Relaxed structures: WTe2 on BiITe

In the stack, the two sheets are strained by up to about 3% to share a cell.

The stack (Bi9I9Te35W13), relaxed in r2SCAN+rVV10:
66
Lattice="12.9195 0 0 -6.4598 11.1887 0 0 0 25.1653" pbc="T T F"
I 0.003 2.484 6.976
I 4.307 2.488 6.976
I 8.612 2.486 6.975
I -2.152 6.212 6.974
I 2.155 6.218 6.971
I 6.462 6.219 6.975
I -4.308 9.945 6.978
I -0.005 9.945 6.973
I 4.305 9.948 6.975
Bi 4.313 0 9.073
Bi 8.614 0.001 9.078
Bi 12.917 0.001 9.071
Bi -2.156 3.734 9.078
Bi 2.152 3.733 9.074
Bi 6.46 3.728 9.081
Bi 0.002 7.46 9.075
Bi 4.303 7.454 9.075
Bi 8.613 7.455 9.074
Te 10.754 1.238 10.812
Te 2.15 1.253 10.801
Te 6.461 1.251 10.821
Te -0.005 4.976 10.82
Te 4.308 4.975 10.821
Te 8.617 4.968 10.822
Te -2.142 8.704 10.812
Te 2.152 8.698 10.821
Te 6.464 8.691 10.804
Te 2.3 0.735 14.604
Te 11.751 1.608 14.592
Te 8.263 2.466 14.571
Te 4.783 3.318 14.576
Te 1.312 4.181 14.581
Te -2.174 5.048 14.574
Te 7.26 5.913 14.577
Te 3.787 6.773 14.576
Te 0.307 7.628 14.572
Te -3.18 8.488 14.592
Te 6.271 9.361 14.6
Te 2.798 10.218 14.578
Te -0.688 11.064 14.58
W 0.31 0.173 16.381
W 9.752 1.034 16.364
W 6.274 1.889 16.36
W 2.8 2.751 16.371
W -0.681 3.618 16.366
W 8.756 4.475 16.359
W 5.276 5.331 16.361
W 1.799 6.196 16.36
W -1.678 7.054 16.363
W 7.758 7.915 16.373
W 4.282 8.779 16.368
W 0.808 9.636 16.361
W -2.668 10.493 16.375
Te 8.26 2.467 18.145
Te 4.786 3.325 18.148
Te 1.305 4.188 18.149
Te -2.177 5.047 18.147
Te 7.265 5.904 18.148
Te 3.787 6.767 18.146
Te 0.31 7.629 18.146
Te 2.792 10.213 18.148
Te -0.679 11.072 18.149
Te 2.301 0.745 18.159
Te 11.736 1.609 18.154
Te -3.168 8.486 18.154
Te 6.27 9.349 18.158
